Relaxed structures from a DFT study of interstitial Cu in HfZrO4 (P21)

They can include metastable forms and reference structures, such as a clean host or a free molecule. Learned potentials proposed many of the starting structures, and made any amorphous part.

A periodic cell (CuHf16O64Zr16, charge +1), relaxed in r2SCAN:
97
Lattice="-0.0046 0 10.5321 10.0993 0 5.2652 -0.0023 10.1551 5.266" pbc="T T T"
O 2.303 0.834 1.791
Zr 1.154 2.627 2.42
Zr 4.046 0.021 2.749
O 2.868 3.252 3.336
O 0.157 6.348 3.845
O 0.154 1.311 3.856
O 5.261 1.294 3.866
O 0.175 3.824 4.025
O 2.829 5.829 4.533
O 2.84 0.693 4.551
O 7.906 0.732 4.577
Hf 3.853 2.542 5.078
Hf 6.215 0.01 5.434
Hf 1.163 5.055 5.388
Hf 1.151 0.01 5.619
O 2.167 3.249 5.941
O 7.229 3.278 5.941
O 2.189 8.352 5.93
O 4.838 6.353 6.444
O 4.828 1.277 6.453
O 9.932 1.278 6.458
O 4.839 3.817 6.639
O 2.15 5.739 7.139
O 2.156 0.744 7.226
O 7.183 0.727 7.172
O 7.179 5.774 7.163
Zr 1.166 7.514 7.65
Zr 1.157 2.586 7.746
Zr 6.21 2.571 7.71
Zr 6.243 7.605 7.71
Zr 8.856 0.003 8.037
Zr 8.884 5.098 8.048
Zr 3.885 0.013 8.06
Zr 3.87 5.092 8.054
Cu 1.516 9.968 8.4
O 2.877 3.268 8.603
O 7.921 3.254 8.596
O 2.9 8.303 8.556
O 7.934 8.314 8.596
O 0.18 1.278 9.13
O 5.235 1.283 9.114
O 0.148 6.349 9.095
O 5.22 6.361 9.118
O 0.176 3.821 9.314
O 5.225 3.822 9.309
O 0.177 8.917 9.348
O 5.257 8.901 9.3
O 2.85 0.745 9.804
O 7.899 0.747 9.82
O 7.873 5.822 9.809
O 2.817 5.859 9.795
Hf 3.855 2.545 10.345
Hf 8.914 2.553 10.344
Hf 3.856 7.637 10.338
Hf 8.905 7.622 10.346
Hf 6.237 0.004 10.667
Hf 1.153 5.106 10.67
Hf 6.197 5.091 10.679
O 2.183 3.324 11.206
O 7.239 3.291 11.217
O 2.189 8.369 11.247
O 7.231 8.363 11.221
O 4.886 1.287 11.703
O 9.891 6.324 11.689
O 4.823 6.358 11.707
O 9.854 1.291 11.773
O 4.847 3.814 11.908
O 9.899 3.815 11.906
O 4.857 8.896 11.909
O 9.879 8.858 11.908
O 2.125 5.772 12.437
O 7.179 5.783 12.435
O 7.177 0.695 12.456
Zr 6.235 2.574 12.968
Zr 1.172 7.604 13.015
Zr 6.208 7.623 12.976
Zr 8.883 0.016 13.343
Zr 3.848 5.086 13.304
Zr 8.881 5.076 13.306
O 7.939 3.238 13.863
O 2.885 8.331 13.856
O 7.918 8.331 13.861
O 5.21 6.351 14.371
O 5.221 3.815 14.568
O 0.182 8.889 14.588
O 5.239 8.895 14.575
O 7.874 5.826 15.078
Hf 8.914 2.543 15.624
Hf 3.863 7.615 15.597
Hf 8.905 7.612 15.609
Hf 6.194 5.078 15.934
Hf 1.163 10.153 15.918
O 7.253 8.357 16.482
O 9.883 6.364 16.974
O 9.879 3.833 17.164
O 4.883 8.884 17.166
O 9.908 8.891 17.228

A periodic cell (CuHf16O64Zr16, atomic moments summing to 0.8 μB), relaxed in r2SCAN:
97
Lattice="-0.0046 0 10.5321 10.0993 0 5.2652 -0.0023 10.1551 5.266" pbc="T T T"
O 2.16 0.725 1.935
Zr 1.192 2.587 2.442
Zr 3.865 0.016 2.806
O 2.895 3.255 3.335
O 0.189 1.306 3.82
O 5.217 1.29 3.895
O 0.192 6.377 3.875
O 0.229 3.853 4.03
O 2.857 0.765 4.566
O 7.908 0.776 4.605
O 2.846 5.851 4.569
Hf 3.844 2.565 5.134
Hf 1.212 0.009 5.432
Hf 1.172 5.121 5.449
Hf 6.227 0.023 5.452
O 2.193 3.328 5.976
O 7.269 3.299 6.011
O 2.234 8.367 5.977
O 4.858 1.301 6.482
O 9.899 1.311 6.472
O 4.885 6.365 6.451
O 4.873 3.834 6.687
O 2.196 0.735 7.191
O 7.199 0.731 7.204
O 2.172 5.823 7.195
O 7.22 5.82 7.183
Zr 1.199 2.552 7.749
Zr 6.223 2.574 7.734
Zr 1.208 7.672 7.728
Zr 6.251 7.656 7.731
Zr 8.924 0.028 8.031
Zr 8.937 5.138 8.041
Zr 3.89 0.03 8.084
Zr 3.884 5.118 8.067
O 2.899 3.287 8.623
O 7.944 3.298 8.592
O 2.911 8.345 8.623
O 7.934 8.346 8.638
O 5.253 6.374 9.134
O 0.349 1.242 9.225
O 5.252 1.304 9.152
O 0.225 6.417 9.166
O 5.267 3.838 9.345
O 0.148 3.868 9.321
O 0.218 8.943 9.324
O 5.254 8.915 9.341
O 7.914 0.769 9.811
O 2.869 5.838 9.842
O 7.917 5.83 9.834
O 2.911 0.741 9.857
Hf 8.955 2.554 10.209
Hf 3.874 2.57 10.35
Hf 3.899 7.637 10.375
Hf 8.927 7.645 10.366
Hf 1.197 0.025 10.717
Hf 6.237 0.051 10.727
Hf 1.175 5.115 10.703
Hf 6.242 5.11 10.711
O 2.195 3.303 11.214
O 2.221 8.373 11.241
O 7.267 8.402 11.249
O 7.269 3.254 11.263
O 9.971 1.301 11.66
O 4.868 6.377 11.738
O 4.812 1.312 11.765
O 9.92 6.409 11.754
O 4.849 3.855 11.935
O 9.913 3.883 11.931
O 4.882 8.913 11.944
O 9.942 8.925 11.93
O 7.231 5.855 12.431
O 7.15 0.723 12.478
O 2.146 5.806 12.46
Cu 8.599 2.541 12.759
Zr 6.064 2.573 13.045
Zr 1.195 7.659 13.017
Zr 6.245 7.661 13.014
Zr 8.956 0.042 13.377
Zr 3.845 5.127 13.351
Zr 8.923 5.248 13.389
O 2.916 8.34 13.88
O 7.976 8.348 13.869
O 7.672 3.594 14.06
O 5.245 6.362 14.386
O 5.15 3.842 14.641
O 0.205 8.893 14.614
O 5.276 8.912 14.61
O 7.908 5.963 15.13
Hf 8.924 2.542 15.601
Hf 3.906 7.639 15.634
Hf 8.95 7.711 15.659
Hf 6.266 5.075 15.947
O 7.273 8.431 16.519
O 9.91 6.399 17.007
O 9.921 3.854 17.186
O 4.871 8.912 17.201
O 9.949 8.929 17.211

A periodic cell (CuHf16O64Zr16, charge -1), relaxed in r2SCAN:
97
Lattice="-0.0046 0 10.5321 10.0993 0 5.2652 -0.0023 10.1551 5.266" pbc="T T T"
O 2.158 0.683 1.919
Zr 1.181 2.566 2.403
O 2.874 3.208 3.318
O 0.195 1.293 3.788
O 5.236 1.239 3.913
O 0.206 6.361 3.856
O 0.241 3.833 4.018
O 2.875 0.727 4.543
O 2.852 5.807 4.543
O 7.92 0.681 4.614
Hf 3.841 2.525 5.127
Hf 1.179 5.106 5.431
O 2.235 8.324 5.939
O 7.281 3.172 6.019
O 2.196 3.311 5.972
O 9.898 1.305 6.43
O 4.903 6.31 6.41
O 4.851 1.259 6.486
O 4.902 3.784 6.677
O 7.236 5.737 7.138
O 2.212 0.705 7.177
O 7.178 0.663 7.216
O 2.188 5.798 7.176
Zr 1.188 2.534 7.742
Zr 6.239 2.534 7.733
Zr 6.262 7.603 7.676
Zr 1.223 7.659 7.692
Zr 8.934 0.022 8
Zr 3.913 5.081 8.024
Zr 8.948 5.111 8.023
Zr 3.888 10.145 8.046
O 2.92 3.239 8.598
O 7.96 3.258 8.591
O 2.923 8.313 8.595
O 7.95 8.282 8.588
O 5.273 6.333 9.101
O 0.373 1.221 9.211
O 5.264 1.263 9.153
O 0.255 6.423 9.157
O 5.286 3.8 9.34
O 0.173 3.87 9.29
O 0.241 8.944 9.281
O 5.259 8.871 9.315
O 2.924 0.713 9.849
O 7.935 0.732 9.832
O 2.889 5.798 9.816
O 7.934 5.79 9.813
Hf 8.984 2.526 10.212
Hf 3.905 7.593 10.343
Hf 8.926 7.629 10.326
Hf 3.899 2.544 10.351
Hf 1.202 0 10.692
Hf 1.187 5.111 10.693
Hf 6.255 5.075 10.703
Hf 1.231 10.141 10.672
Hf 6.213 10.133 10.714
O 2.223 3.297 11.2
O 2.222 8.337 11.214
O 7.26 8.357 11.214
O 7.315 3.218 11.281
O 10.039 1.296 11.613
O 4.885 6.337 11.7
O 9.936 6.402 11.731
O 4.811 1.28 11.766
O 4.913 3.809 11.935
O 9.909 3.878 11.921
O 4.877 8.871 11.924
O 9.944 8.912 11.898
O 2.164 5.794 12.441
O 7.267 5.862 12.388
O 7.052 0.535 12.488
Cu 8.588 2.62 12.781
Zr 6.26 7.629 12.995
Zr 1.19 7.653 12.999
Zr 6.17 2.478 13.073
Zr 8.92 0.085 13.338
Zr 3.859 5.054 13.318
Zr 3.888 10.152 13.345
Zr 8.931 5.272 13.402
O 7.995 8.349 13.832
O 2.913 8.315 13.861
O 7.537 3.844 14.221
O 5.254 6.302 14.327
O 5.101 3.78 14.64
O 0.194 8.89 14.577
O 5.277 8.857 14.583
O 7.936 6.048 15.12
Hf 8.906 2.493 15.474
Hf 3.92 7.571 15.611
Hf 8.975 7.734 15.638
Hf 6.375 4.946 15.843
Hf 6.224 10.15 15.97
O 7.265 8.376 16.474
O 9.924 6.408 16.994
O 9.939 3.86 17.16
O 4.853 8.857 17.166
O 9.947 8.946 17.186

A periodic cell (CuHf16O64Zr16, charge -1), relaxed in r2SCAN:
97
Lattice="-0.0046 0 10.5321 10.0993 0 5.2652 -0.0023 10.1551 5.266" pbc="T T T"
O 2.118 0.584 2.003
Zr 1.196 2.465 2.359
O 2.888 3.131 3.376
O 5.235 1.248 3.903
O 0.192 1.28 3.862
O 0.179 6.382 3.881
O 0.184 3.839 4.054
O 2.841 5.754 4.538
O 2.875 0.698 4.607
O 7.842 0.745 4.566
Hf 3.884 2.515 5.113
Hf 1.162 0.003 5.407
Hf 1.155 5.087 5.415
O 2.197 3.271 5.975
O 7.248 3.262 5.973
O 2.197 8.298 5.96
O 4.831 1.256 6.503
O 4.83 6.322 6.459
O 9.694 1.183 6.56
O 4.845 3.79 6.696
O 2.13 0.686 7.205
O 7.131 0.662 7.235
O 2.143 5.746 7.188
O 7.181 5.754 7.195
Zr 1.141 2.517 7.631
Zr 6.239 2.533 7.73
Zr 1.2 7.627 7.719
Zr 6.214 7.589 7.738
Zr 3.847 5.072 8.084
Zr 8.921 5.098 8.074
Zr 3.876 10.13 8.1
O 7.94 3.243 8.597
O 2.897 8.312 8.616
O 7.929 8.288 8.617
O 2.855 3.164 8.708
O 0.062 1.253 9.045
O 5.211 6.33 9.119
O 5.285 1.277 9.188
O 0.162 6.383 9.151
O 5.24 3.813 9.346
O 0.23 3.858 9.333
O 0.177 8.894 9.324
O 5.242 8.866 9.344
O 7.906 5.81 9.839
O 2.8 5.89 9.78
O 2.985 0.564 9.877
O 7.9 0.711 9.854
Cu 1.55 2.603 10.244
Hf 8.941 2.545 10.331
Hf 4.008 2.502 10.44
Hf 3.86 7.611 10.379
Hf 8.933 7.629 10.388
Hf 1.166 0.055 10.738
Hf 6.254 5.05 10.719
Hf 6.207 10.135 10.734
Hf 1.168 5.244 10.778
O 7.282 3.242 11.234
O 7.24 8.341 11.24
O 2.164 8.37 11.215
O 2.613 3.836 11.515
O 9.895 1.28 11.697
O 4.838 6.289 11.693
O 9.896 6.344 11.745
O 4.852 1.236 11.799
O 9.892 3.817 11.912
O 4.842 8.845 11.942
O 9.921 8.864 11.942
O 5.022 3.763 11.992
O 7.184 0.683 12.453
O 7.223 5.772 12.455
O 2.125 5.992 12.49
Zr 6.191 7.574 13.009
Zr 1.144 7.725 13.036
Zr 6.288 2.515 13.07
Zr 3.735 4.955 13.228
Zr 8.925 5.103 13.346
Zr 8.889 10.141 13.356
Zr 3.866 10.153 13.362
O 7.972 3.266 13.899
O 2.889 8.321 13.873
O 7.912 8.279 13.874
O 5.197 6.298 14.36
O 5.229 3.774 14.623
O 0.169 8.921 14.615
O 5.258 8.854 14.592
O 7.881 5.813 15.11
Hf 3.856 7.579 15.595
Hf 8.897 7.634 15.619
Hf 8.944 2.511 15.656
Hf 6.192 5.062 15.952
Hf 6.206 10.126 15.974
O 7.231 8.339 16.51
O 9.843 6.407 17.044
O 9.944 3.855 17.182
O 4.857 8.859 17.205
O 9.88 8.925 17.175
Zr 8.858 10.129 18.585

A periodic cell (CuHf16O64Zr16, charge -3), relaxed in r2SCAN:
97
Lattice="-0.0046 0 10.5321 10.0993 0 5.2652 -0.0023 10.1551 5.266" pbc="T T T"
O 2.155 0.752 1.893
Zr 1.165 2.612 2.424
O 2.882 3.247 3.304
O 5.211 1.207 3.743
O 0.196 1.32 3.849
O 0.327 6.321 3.922
O 0.188 3.86 3.986
O 2.811 0.719 4.523
O 2.894 5.793 4.555
Hf 3.875 2.466 5.049
Hf 1.127 0.036 5.433
Hf 1.176 5.1 5.408
O 2.196 3.259 5.905
O 7.201 3.27 5.929
O 2.185 8.411 5.96
O 4.877 1.217 6.359
O 9.897 1.381 6.445
O 4.762 6.34 6.509
O 4.803 3.763 6.627
O 7.223 0.736 7.109
O 2.163 0.756 7.142
O 7.005 5.599 7.23
O 2.132 5.771 7.162
Zr 6.231 2.528 7.671
Zr 1.165 2.611 7.669
Zr 1.073 7.655 7.677
Zr 6.195 7.546 7.813
Zr 3.835 5.072 8.046
Zr 8.885 5.199 8.024
Zr 3.832 10.095 8.016
Zr 8.899 0.122 8.05
O 2.875 3.238 8.571
O 7.924 3.279 8.555
O 2.801 8.291 8.597
O 5.224 1.22 9.02
O 7.473 8.901 9.019
O 0.216 1.355 9.139
O 0.314 6.321 9.129
O 0.195 3.865 9.25
O 5.201 6.312 9.174
O 5.216 3.763 9.295
O 0.102 8.909 9.282
O 5.058 8.85 9.389
O 2.827 0.72 9.785
O 7.895 0.921 9.819
O 2.876 5.779 9.823
O 7.861 5.797 9.848
Hf 8.875 7.592 10.163
Hf 3.865 2.47 10.318
Hf 8.916 2.643 10.316
Hf 3.807 7.6 10.397
Hf 6.341 10.005 10.603
Hf 1.137 0.061 10.698
Hf 6.15 5.038 10.688
Hf 1.173 5.093 10.656
O 2.181 3.247 11.179
O 7.216 3.285 11.18
O 2.176 8.408 11.232
O 7.331 8.276 11.366
O 4.892 1.212 11.609
O 9.904 6.424 11.646
O 9.898 1.378 11.708
O 4.797 6.326 11.755
O 4.817 3.761 11.897
O 9.913 3.895 11.85
O 9.893 9.009 11.939
O 4.923 8.845 11.955
O 7.236 0.715 12.362
O 7.056 5.624 12.447
O 2.162 5.772 12.431
Zr 6.23 2.509 12.937
Zr 6.356 7.517 13.026
Zr 1.139 7.625 12.997
Zr 3.874 5.082 13.324
Zr 8.881 5.196 13.276
Zr 3.87 10.11 13.258
Zr 8.892 0.19 13.403
O 7.942 3.218 13.79
O 2.838 8.305 13.867
O 7.569 8.816 14.149
O 5.25 6.326 14.445
O 5.229 3.758 14.562
O 0.132 8.959 14.611
O 5.099 8.875 14.652
O 7.902 0.957 15.127
O 7.89 5.626 15.16
Hf 8.803 7.483 15.193
Hf 8.908 2.681 15.594
Hf 3.834 7.619 15.645
Hf 6.316 10.055 15.851
Hf 6.136 5.037 15.982
O 7.263 8.215 16.535
O 9.957 6.416 16.863
O 9.9 3.9 17.144
O 4.908 8.852 17.232
O 9.975 9.071 17.3
Cu 8.624 7.753 17.899

A periodic cell (CuHf32O128Zr32, charge +1), relaxed in r2SCAN:
193
Lattice="10.1016 -10.1551 -0.0009 -10.1016 -10.1551 0.0009 -10.097 0 -10.5312" pbc="T T T"
Hf -13.991 -15.228 -10.354
Hf -9.121 -15.203 -10.384
Hf -13.971 -10.167 -10.361
Hf -8.927 -10.149 -10.356
Hf -3.874 -10.135 -10.351
Hf -13.927 -5.087 -10.359
Hf -8.933 -5.072 -10.353
Hf -19.049 -10.154 -10.349
Cu -6.593 -15.452 -10.025
O -7.923 -17.088 -9.865
O -12.961 -11.949 -9.82
O -7.89 -11.945 -9.816
O -2.849 -11.943 -9.824
O -12.941 -6.87 -9.824
O -7.907 -6.872 -9.827
O -2.861 -6.88 -9.83
O -7.905 -1.792 -9.827
O -10.341 -13.936 -9.31
O -5.241 -13.925 -9.312
O -15.335 -8.887 -9.342
O -10.298 -8.879 -9.329
O -5.248 -8.871 -9.325
O -0.2 -8.871 -9.323
O -10.305 -3.796 -9.327
O -5.254 -3.798 -9.321
O -10.306 -16.482 -9.137
O -5.218 -16.475 -9.084
O -15.338 -11.419 -9.122
O -10.278 -11.418 -9.124
O -5.23 -11.4 -9.134
O -0.183 -11.411 -9.125
O -10.289 -6.339 -9.123
O -5.239 -6.338 -9.121
O -7.938 -19.59 -8.613
O -7.951 -14.571 -8.617
O -13.011 -14.53 -8.595
O -2.894 -14.514 -8.604
O -12.994 -9.443 -8.606
O -7.948 -9.445 -8.603
O -2.892 -9.44 -8.606
O -7.952 -4.367 -8.602
Zr -8.915 -17.751 -8.064
Zr -8.908 -12.68 -8.057
Zr -3.86 -12.668 -8.061
Zr -13.961 -7.618 -8.054
Zr -8.921 -7.603 -8.062
Zr -3.876 -7.599 -8.059
Zr -8.921 -2.529 -8.059
Zr -13.981 -12.685 -8.049
Zr -11.309 -15.217 -7.706
Zr -16.339 -10.15 -7.726
Zr -11.283 -10.146 -7.731
Zr -6.238 -10.135 -7.73
Zr -1.182 -10.138 -7.728
Zr -11.284 -5.062 -7.724
Zr -6.242 -5.065 -7.728
Zr -6.221 -15.207 -7.532
O -7.214 -17.048 -7.154
O -12.261 -11.986 -7.183
O -7.197 -12 -7.18
O -2.155 -11.982 -7.181
O -12.27 -6.904 -7.18
O -7.211 -6.908 -7.187
O -2.161 -6.904 -7.183
O -7.213 -1.828 -7.182
O -9.916 -13.959 -6.661
O -14.979 -8.876 -6.668
O -9.926 -8.881 -6.667
O -4.87 -8.877 -6.67
O 0.187 -8.876 -6.669
O -9.922 -3.801 -6.663
O -4.874 -3.804 -6.658
O -4.836 -13.938 -6.604
O -9.911 -16.493 -6.463
O -14.96 -11.418 -6.459
O -9.899 -11.421 -6.467
O -4.854 -11.406 -6.467
O 0.193 -11.415 -6.459
O -9.914 -6.341 -6.465
O -4.859 -6.339 -6.461
O -4.864 -16.493 -6.417
O -2.195 -14.497 -5.95
O -12.309 -9.412 -5.965
O -7.255 -9.417 -5.965
O -2.197 -9.408 -5.965
O 2.847 -9.416 -5.96
O -7.258 -4.331 -5.964
O -2.204 -4.33 -5.954
O -7.267 -14.46 -5.913
Hf -6.235 -17.787 -5.404
Hf -11.276 -12.682 -5.434
Hf -6.213 -12.655 -5.403
Hf -1.174 -12.69 -5.427
Hf -11.281 -7.612 -5.432
Hf -6.229 -7.617 -5.439
Hf -1.173 -7.613 -5.435
Hf -6.23 -2.533 -5.431
Hf -8.958 -15.232 -5.071
Hf -3.865 -15.224 -5.061
Hf -13.978 -10.159 -5.089
Hf 1.17 -10.152 -5.09
Hf -8.935 -10.147 -5.096
Hf -3.869 -10.146 -5.098
Hf -8.935 -5.073 -5.1
Hf -3.883 -5.075 -5.094
O -2.851 -11.953 -4.558
O 2.196 -11.952 -4.554
O -7.896 -11.934 -4.551
O -7.905 -6.873 -4.569
O -2.85 -6.873 -4.564
O 2.195 -6.867 -4.556
O -2.853 -1.802 -4.557
O -2.846 -17.022 -4.549
O -0.201 -13.958 -4.059
O -10.304 -8.879 -4.065
O -5.246 -8.884 -4.075
O -0.198 -8.879 -4.064
O 4.858 -8.884 -4.06
O -5.256 -3.809 -4.062
O -0.212 -3.8 -4.06
O -5.261 -13.954 -4.042
O -0.188 -16.496 -3.864
O -10.287 -11.42 -3.864
O -5.227 -11.421 -3.869
O -0.181 -11.42 -3.852
O 4.866 -11.425 -3.855
O -5.234 -6.347 -3.868
O -0.188 -6.341 -3.861
O -5.238 -16.499 -3.841
O 2.155 -14.523 -3.356
O -2.897 -19.604 -3.339
O -7.966 -14.533 -3.326
O -2.909 -14.514 -3.326
O -7.951 -9.441 -3.348
O -2.888 -9.447 -3.347
O 2.158 -9.432 -3.345
O -2.909 -4.378 -3.329
Zr -3.877 -17.761 -2.788
Zr -8.926 -12.689 -2.791
Zr -3.88 -12.679 -2.783
Zr 1.185 -12.685 -2.793
Zr -8.93 -7.61 -2.811
Zr -3.857 -7.612 -2.806
Zr 1.181 -7.603 -2.79
Zr -3.871 -2.536 -2.793
Zr -6.245 -15.22 -2.452
Zr -1.211 -15.229 -2.482
Zr -6.248 -10.176 -2.499
Zr -11.289 -10.148 -2.47
Zr -1.182 -10.141 -2.466
Zr 3.865 -10.127 -2.471
Zr -6.237 -5.084 -2.501
Zr -1.186 -5.067 -2.467
O -2.171 -17.064 -1.918
O -7.207 -12.007 -1.929
O -2.172 -11.973 -1.913
O 2.888 -11.945 -1.92
O -7.208 -6.921 -1.946
O -2.153 -6.909 -1.92
O 2.888 -6.912 -1.917
O -2.16 -1.834 -1.921
O -4.875 -13.96 -1.391
O 0.126 -13.954 -1.404
O -9.925 -8.88 -1.401
O -4.879 -8.918 -1.432
O 0.18 -8.882 -1.399
O 5.229 -8.875 -1.394
O -4.916 -3.81 -1.391
O 0.171 -3.801 -1.397
O -4.864 -16.494 -1.189
O 0.161 -16.499 -1.211
O -9.91 -11.417 -1.197
O -4.864 -11.429 -1.196
O 0.193 -11.422 -1.193
O 5.259 -11.403 -1.204
O -4.826 -6.383 -1.206
O 0.191 -6.338 -1.196
O 2.696 -14.374 -0.799
O -2.214 -14.49 -0.69
O -7.265 -9.462 -0.725
O -2.208 -9.411 -0.699
O 2.85 -9.414 -0.692
O 7.899 -9.416 -0.699
O -2.204 -4.323 -0.704
O 2.84 -4.337 -0.689
Hf -1.202 -17.785 -0.169
Hf -6.234 -12.695 -0.161
Hf -1.202 -12.667 -0.172
Hf 3.892 -12.615 -0.186
Hf -6.226 -7.738 -0.239
Hf -1.168 -7.615 -0.168
Hf 3.869 -7.606 -0.161
Hf -1.173 -2.524 -0.165

A periodic cell (CuHf32O128Zr32, charge +3), relaxed in r2SCAN:
193
Lattice="10.1016 -10.1551 -0.0009 -10.1016 -10.1551 0.0009 -10.097 0 -10.5312" pbc="T T T"
Hf -13.987 -15.234 -10.353
Hf -9.182 -15.171 -10.36
Hf -19.052 -10.159 -10.357
Hf -13.954 -10.189 -10.364
Hf -8.928 -10.151 -10.354
Hf -3.862 -10.154 -10.357
Hf -13.852 -5.121 -10.414
Hf -8.934 -5.075 -10.354
O -7.76 -16.821 -9.967
Cu -6.512 -15.442 -9.969
O -7.9 -11.958 -9.817
O -2.849 -11.972 -9.821
O -12.957 -11.95 -9.812
O -12.974 -6.881 -9.817
O -7.913 -6.879 -9.829
O -2.845 -6.881 -9.825
O -7.894 -1.763 -9.813
O -5.395 -14.074 -9.447
O -15.302 -8.891 -9.358
O -10.383 -13.926 -9.279
O -10.297 -8.879 -9.328
O -5.244 -8.915 -9.33
O -0.181 -8.864 -9.318
O -10.324 -3.797 -9.318
O -5.255 -3.808 -9.323
O -10.248 -16.499 -9.125
O -5.32 -16.493 -9.098
O -5.227 -11.492 -9.136
O -15.333 -11.423 -9.118
O -10.278 -11.413 -9.129
O -0.176 -11.405 -9.13
O -5.241 -6.359 -9.124
O -10.307 -6.341 -9.125
O -7.881 -19.463 -8.678
O -7.983 -14.57 -8.573
O -13.02 -14.544 -8.586
O -2.961 -14.53 -8.622
O -7.945 -9.452 -8.606
O -2.886 -9.457 -8.613
O -12.985 -9.435 -8.597
O -7.959 -4.364 -8.601
Zr -8.922 -7.606 -8.066
Zr -3.876 -7.609 -8.061
Zr -8.922 -2.537 -8.054
Zr -8.943 -17.761 -8.003
Zr -13.98 -12.694 -8.043
Zr -8.918 -12.674 -8.04
Zr -3.806 -12.674 -8.027
Zr -13.95 -7.647 -8.03
Zr -11.323 -15.218 -7.689
Zr -16.338 -10.153 -7.738
Zr -6.238 -10.159 -7.736
Zr -11.274 -10.147 -7.727
Zr -1.177 -10.128 -7.737
Zr -11.288 -5.06 -7.723
Zr -6.243 -5.075 -7.734
Zr -6.304 -15.203 -7.424
O -12.26 -11.983 -7.179
O -7.195 -12.017 -7.173
O -2.156 -11.972 -7.187
O -12.286 -6.899 -7.18
O -7.217 -6.91 -7.188
O -2.157 -6.916 -7.185
O -7.226 -1.804 -7.18
O -7.249 -17.04 -7.131
O -14.989 -8.883 -6.676
O -9.924 -8.876 -6.663
O -4.87 -8.888 -6.683
O 0.199 -8.87 -6.676
O -9.935 -3.8 -6.66
O -4.884 -3.807 -6.664
O -9.918 -13.962 -6.639
O -4.868 -13.938 -6.633
O -14.963 -11.42 -6.463
O -9.896 -11.419 -6.47
O -4.839 -11.411 -6.47
O 0.182 -11.41 -6.463
O -9.93 -6.329 -6.468
O -4.859 -6.348 -6.467
O -9.926 -16.5 -6.441
O -4.89 -16.499 -6.415
O -2.221 -14.474 -5.978
O -12.314 -9.404 -5.967
O -7.248 -9.431 -5.979
O -2.185 -9.413 -5.975
O 2.835 -9.417 -5.98
O -7.269 -4.324 -5.961
O -2.205 -4.329 -5.955
O -7.288 -14.447 -5.86
Hf -6.231 -7.631 -5.453
Hf -6.242 -17.806 -5.384
Hf -11.273 -12.677 -5.435
Hf -1.169 -12.689 -5.416
Hf -6.2 -12.636 -5.389
Hf -11.279 -7.615 -5.426
Hf -1.184 -7.623 -5.422
Hf -6.232 -2.533 -5.436
Hf -3.864 -15.234 -5.058
Hf -13.97 -10.172 -5.088
Hf 1.173 -10.161 -5.087
Hf -8.933 -10.147 -5.099
Hf -3.86 -10.147 -5.107
Hf -8.937 -5.079 -5.099
Hf -3.884 -5.076 -5.109
Hf -8.99 -15.238 -5.043
O -2.845 -17.017 -4.552
O -2.848 -11.953 -4.561
O 2.189 -11.955 -4.554
O -7.899 -6.861 -4.577
O -2.848 -6.875 -4.566
O -2.856 -1.805 -4.559
O -7.884 -11.924 -4.54
O 2.192 -6.87 -4.547
O -0.198 -13.957 -4.054
O -10.301 -8.878 -4.066
O -5.24 -8.893 -4.089
O -0.189 -8.883 -4.066
O 4.858 -8.899 -4.062
O -5.256 -3.819 -4.085
O -5.257 -13.959 -4.049
O -0.227 -3.801 -4.044
O -0.182 -16.497 -3.859
O -10.283 -11.422 -3.872
O -5.215 -11.427 -3.873
O -0.191 -11.419 -3.861
O 4.86 -11.437 -3.859
O -5.22 -6.356 -3.88
O -5.239 -16.509 -3.836
O -0.196 -6.347 -3.849
O -7.948 -9.437 -3.361
O -2.876 -9.432 -3.359
O -2.895 -19.606 -3.341
O -7.981 -14.542 -3.309
O -2.898 -14.52 -3.333
O 2.153 -14.524 -3.308
O 2.165 -9.44 -3.349
O -2.915 -4.39 -3.33
Zr -3.877 -17.765 -2.784
Zr -8.922 -12.69 -2.789
Zr -3.873 -12.691 -2.78
Zr 1.166 -12.67 -2.808
Zr -8.921 -7.612 -2.812
Zr -3.843 -7.62 -2.823
Zr 1.188 -7.607 -2.785
Zr -3.867 -2.545 -2.801
Zr -6.218 -5.109 -2.56
Zr -1.208 -15.236 -2.476
Zr -11.286 -10.151 -2.483
Zr -6.253 -10.193 -2.527
Zr -1.178 -10.137 -2.467
Zr 3.874 -10.13 -2.481
Zr -1.177 -5.061 -2.473
Zr -6.248 -15.228 -2.448
O -7.182 -6.952 -1.979
O -2.167 -17.068 -1.921
O -7.204 -12.011 -1.928
O -2.172 -11.967 -1.911
O 2.882 -11.984 -1.92
O -2.183 -6.882 -1.891
O 2.892 -6.924 -1.908
O -2.159 -1.836 -1.92
O -4.87 -8.93 -1.456
O -4.872 -13.968 -1.392
O 0.153 -13.945 -1.384
O -9.919 -8.882 -1.401
O 0.177 -8.875 -1.394
O 5.233 -8.882 -1.398
O -4.942 -3.814 -1.424
O 0.176 -3.796 -1.386
O -4.864 -16.502 -1.184
O 0.164 -16.499 -1.188
O -9.901 -11.413 -1.204
O -4.863 -11.433 -1.198
O 0.195 -11.414 -1.205
O 5.263 -11.4 -1.216
O -4.867 -6.372 -1.188
O 0.185 -6.338 -1.198
O -2.2 -14.491 -0.687
O 2.725 -14.462 -0.693
O -7.271 -9.458 -0.748
O -2.206 -9.407 -0.701
O 2.857 -9.443 -0.698
O 7.905 -9.427 -0.699
O -2.187 -4.31 -0.712
O 2.84 -4.337 -0.683
Hf -6.185 -7.807 -0.284
Hf -1.209 -17.799 -0.178
Hf -6.231 -12.698 -0.159
Hf -1.205 -12.652 -0.173
Hf 3.88 -12.571 -0.216
Hf -1.16 -7.62 -0.167
Hf 3.871 -7.623 -0.159
Hf -1.156 -2.512 -0.173
